Relaxed crystal structures

TlNO3 (R3m), relaxed in r2SCAN:
{"group": "R3m", "cell": {"a": 5.677, "c": 8.938}, "sites": [["Tl", "3a", 0, 0, 0], ["N", "3a", 0, 0, 0.4284], ["O", "9b", 0.1277, 0.2554, 0.427]]}
